Relaxed point defects in Sr3F4Sb2Cd2 (I4/mmm)

Each is one defect in a periodic cell, named by the atoms that it adds and removes. Nearby atoms may have rearranged, and its site needn't be the most stable one. Unless it was free, the lattice is the bulk crystal's, which may come from another functional.

One F vacancy (Cd10F19Sb10Sr15, charge -1), relaxed in r2SCAN+rVV10:
54
Lattice="8.6643 -4.3321 0 -4.3321 -8.6643 0 -2.1661 -2.1661 -12.4803" pbc="T T T"
Sr 2.177 -10.728 -12.463
Sr -2.181 -2.248 -12.461
F -0.129 -10.876 -11.175
F 2.173 -8.604 -11.157
F -4.198 -6.494 -11.158
F -4.334 -10.817 -11.11
F -2.071 -8.679 -11.141
F 0.012 -6.513 -11.103
F 4.31 -6.504 -11.103
F -2.144 -4.358 -11.118
F 2.055 -4.34 -11.133
Sr 0.042 -8.729 -9.773
Sr 4.317 -8.738 -9.766
Sr -0.019 -4.371 -9.752
Sr -0.256 -13.093 -9.711
Sr -4.078 -8.739 -9.728
Sb 2.165 -11.216 -8.831
Sb 6.48 -6.631 -8.189
Sb -2.131 -10.848 -8.067
Sb -2.143 -6.518 -8.075
Sb 2.132 -6.636 -8.048
Cd 2.152 -12.969 -6.51
Cd 4.088 -10.765 -6.476
Cd 0.256 -10.732 -6.421
Cd 4.347 -6.534 -6.189
Cd 2.176 -4.345 -6.198
Cd -0.047 -2.154 -6.212
Cd -2.139 -8.665 -6.123
Cd 0.015 -6.521 -6.109
Cd -2.211 -4.378 -6.148
Cd 2.176 -8.793 -6.008
Sb -4.423 -8.544 -4.404
Sb 4.411 -4.23 -4.431
Sb 0.013 -4.287 -4.271
Sb -0.077 -8.598 -4.131
Sb 4.403 -8.605 -4.149
Sr 2.173 -10.767 -2.719
Sr 2.188 -6.461 -2.71
Sr 6.496 -6.426 -2.695
Sr 2.166 -2.133 -2.726
Sr -2.2 -6.454 -2.605
F 0.008 -10.816 -1.364
F 2.194 -8.604 -1.37
F 2.2 -4.284 -1.388
F 6.515 -4.285 -1.35
F 0.013 -2.135 -1.364
F -2.239 -8.669 -1.34
F -0.005 -6.447 -1.328
F 4.336 -6.408 -1.347
F -2.153 -4.256 -1.332
F 4.344 -10.818 -1.071
Sr -0.014 -8.655 -0.061
Sr 0.043 -4.32 -0.018
Sr 4.324 -4.3 -0.018

One F vacancy (Cd10F19Sb10Sr15, atomic moments summing to 0.2 μB), loosely relaxed in r2SCAN+rVV10:
54
Lattice="8.6643 -4.3321 0 -4.3321 -8.6643 0 -2.1661 -2.1661 -12.4803" pbc="T T T"
F -4.31 -10.847 -11.123
F -0.025 -10.816 -11.122
F 4.364 -10.806 -11.125
F -2.143 -8.662 -11.133
F 2.167 -8.654 -11.134
F 0.001 -6.499 -11.13
F 4.31 -6.516 -11.12
F -2.164 -4.339 -11.133
F 2.144 -4.336 -11.129
Sr -0.06 -13.001 -9.79
Sr -4.268 -8.656 -9.793
Sr 0.006 -8.657 -9.809
Sr 4.334 -8.662 -9.798
Sr -0.004 -4.335 -9.809
Sb -2.165 -10.826 -8.159
Sb 2.176 -10.848 -8.217
Sb -2.145 -6.481 -8.163
Sb 2.15 -6.517 -8.16
Sb 6.496 -6.493 -8.2
Cd 2.174 -12.988 -6.285
Cd 0.024 -10.826 -6.268
Cd 4.325 -10.821 -6.28
Cd 2.169 -8.696 -6.266
Cd 4.338 -6.499 -6.257
Cd -2.164 -4.31 -6.252
Cd -2.161 -8.654 -6.226
Cd 0.003 -6.498 -6.214
Cd 2.166 -4.334 -6.226
Cd -0.016 -2.164 -6.242
Sb 0.017 -8.677 -4.316
Sb 4.328 -8.67 -4.332
Sb -4.356 -8.643 -4.328
Sb -0.011 -4.324 -4.307
Sb 4.368 -4.315 -4.334
Sr 2.173 -10.825 -2.658
Sr -2.165 -6.497 -2.659
Sr 2.17 -6.488 -2.701
Sr 6.498 -6.493 -2.705
Sr 2.174 -2.168 -2.699
F 0.01 -10.825 -1.367
F -2.17 -8.678 -1.378
F 2.178 -8.636 -1.374
F 0.003 -6.493 -1.37
F 4.334 -6.484 -1.375
F -2.171 -4.309 -1.375
F 2.175 -4.326 -1.382
F 6.507 -4.344 -1.372
F 0.007 -2.165 -1.373
F 4.336 -10.828 -1.302
Sr 0.002 -8.663 -0.015
Sr 4.336 -8.621 -0.006
Sr 0.007 -4.333 -0.018
Sr 4.332 -4.323 -0.015
Sr 0.003 -0.032 -0.01

One F vacancy (Cd20F39Sb20Sr30, charge +1), relaxed in r2SCAN+rVV10:
109
Lattice="-12.9964 4.3321 0 -4.3321 -12.9964 0 -6.4982 -2.1661 12.4803" pbc="T T T"
Sr -12.991 -4.336 -0.001
F -13 2.137 1.345
F -8.718 -10.83 1.364
F -6.454 -8.759 1.356
F -10.83 -8.661 1.359
F -15.207 -8.569 1.355
F -12.94 -6.503 1.369
F -8.629 -6.51 1.363
F -4.328 -6.466 1.351
F -15.204 -4.426 1.354
F -10.817 -4.33 1.358
F -6.493 -4.333 1.356
F -2.168 -4.329 1.354
F -13.014 -2.187 1.358
F -8.663 -2.162 1.353
F -4.314 -2.141 1.354
F -10.832 0.005 1.355
F -6.507 0.002 1.351
F -2.123 0.094 1.355
F -8.696 2.182 1.35
Sr -10.865 -10.836 2.664
Sr -10.793 -6.492 2.671
Sr -6.49 -6.499 2.683
Sr -15.164 -2.167 2.678
Sr -10.82 -2.159 2.663
Sr -6.505 -2.166 2.66
Sr -2.165 -2.161 2.676
Sr -10.836 2.171 2.679
Sr -6.709 -10.834 2.813
Sr -14.954 -6.501 2.811
Sb -17.328 -8.599 4.226
Sb -17.333 -4.407 4.215
Sb -8.709 -13.033 4.335
Sb -12.954 -8.692 4.345
Sb -8.71 -8.658 4.344
Sb -12.954 -4.294 4.322
Sb -8.654 -4.32 4.333
Sb -4.335 -4.309 4.314
Sb -13.004 0.001 4.302
Sb -8.656 0.007 4.33
Cd -19.487 -8.659 6.196
Cd -15.173 -8.657 6.206
Cd -6.488 -8.68 6.195
Cd -17.334 -6.5 6.236
Cd -12.98 -6.483 6.232
Cd -15.169 -4.338 6.182
Cd -17.324 -2.189 6.15
Cd -15.162 0.007 6.231
Cd -10.839 0 6.229
Cd -12.998 2.187 6.17
Cd -12.997 -10.85 6.283
Cd -8.687 -10.848 6.263
Cd -10.833 -8.673 6.317
Cd -8.664 -6.484 6.254
Cd -10.812 -4.317 6.262
Cd -6.49 -4.317 6.253
Cd -8.658 -2.156 6.257
Cd -4.34 -2.176 6.289
Cd -12.988 -2.144 6.26
Cd -6.517 -0.006 6.275
Sb -15.192 -10.817 8.137
Sb -19.499 -6.504 8.143
Sb -15.167 -6.489 8.127
Sb -6.463 -6.523 8.118
Sb -15.185 -2.19 8.114
Sb -15.138 2.193 8.138
Sb -10.832 -10.858 8.227
Sb -10.84 -6.488 8.172
Sb -10.824 -2.151 8.175
Sb -6.504 -2.148 8.215
Sr -17.329 -8.659 9.805
Sr -13.023 -8.634 9.771
Sr -8.643 -8.641 9.764
Sr -8.676 -4.354 9.766
Sr -17.328 -4.341 9.798
Sr -13.004 -4.319 9.798
Sr -17.307 -0.029 9.76
Sr -13.001 0.002 9.796
Sr -13.005 -12.993 9.858
Sr -21.653 -8.669 9.854
F -15.158 -12.986 11.122
F -21.662 -10.872 11.109
F -17.331 -10.831 11.116
F -12.997 -10.789 11.111
F -19.505 -8.665 11.128
F -15.168 -8.659 11.113
F -10.831 -8.612 11.087
F -21.664 -6.464 11.11
F -17.335 -6.501 11.113
F -13.006 -6.486 11.106
F -8.659 -6.498 11.102
F -19.495 -4.34 11.107
F -15.167 -4.331 11.107
F -10.831 -4.321 11.106
F -17.328 -2.174 11.105
F -13 -2.158 11.107
F -8.661 -2.201 11.114
F -19.491 -0.055 11.082
F -15.162 -0.003 11.098
F -10.832 -12.995 11.524
Sr -10.829 -10.67 12.413
Sr -19.495 2.007 12.41
Sr -19.49 -10.831 12.473
Sr -15.168 -10.826 12.477
Sr -15.159 -6.493 12.473
Sr -10.831 -6.463 12.467
Sr -19.494 -2.199 12.471
Sr -15.168 -2.166 12.468
Sr -10.838 -2.16 12.47
